Relaxed crystal structures

Cr3Rh3S8 (P-1), relaxed in r2SCAN:
{"group": "P-1", "cell": {"a": 6.064, "b": 6.431, "c": 6.871, "alpha": 105.16, "beta": 90.22, "gamma": 116.13}, "sites": [["Cr", "1a", 0, 0, 0], ["Cr", "2i", 0.2819, 0.5247, 0.6315], ["Rh", "1b", 0, 0, 0.5], ["Rh", "2i", 0.2813, 0.5281, 0.1377], ["S", "2i", 0.0249, 0.7328, 0.1818], ["S", "2i", 0.0244, 0.7349, 0.6852], ["S", "2i", 0.446, 0.244, 0.5574], ["S", "2i", 0.4525, 0.2519, 0.061]]}

In2CrS4 (Imma), relaxed in r2SCAN:
{"group": "Imma", "cell": {"a": 7.289, "b": 7.524, "c": 11.145}, "sites": [["In", "4a", 0, 0, 0], ["In", "4e", 0, 0.25, 0.6387], ["Cr", "4c", 0.25, 0.25, 0.25], ["S", "8h", 0, 0.0293, 0.2369], ["S", "8i", 0.2463, 0.25, 0.0127]]}

AgCr2S4 (Fd-3m), relaxed in r2SCAN:
{"group": "Fd-3m", "origin": 2, "cell": {"a": 10.142}, "sites": [["Ag", "8a", 0.125, 0.125, 0.125], ["Cr", "16d", 0.5, 0.5, 0.5], ["S", "32e", 0.2641, 0.2641, 0.2641]]}

Cr2Rh3 (Cmcm), relaxed in r2SCAN:
{"group": "Cmcm", "cell": {"a": 13.601, "b": 4.636, "c": 4.295}, "sites": [["Rh", "4c", 0, 0.3217, 0.25], ["Rh", "8g", 0.1976, 0.3312, 0.25], ["Cr", "8g", 0.4, 0.3252, 0.25]]}
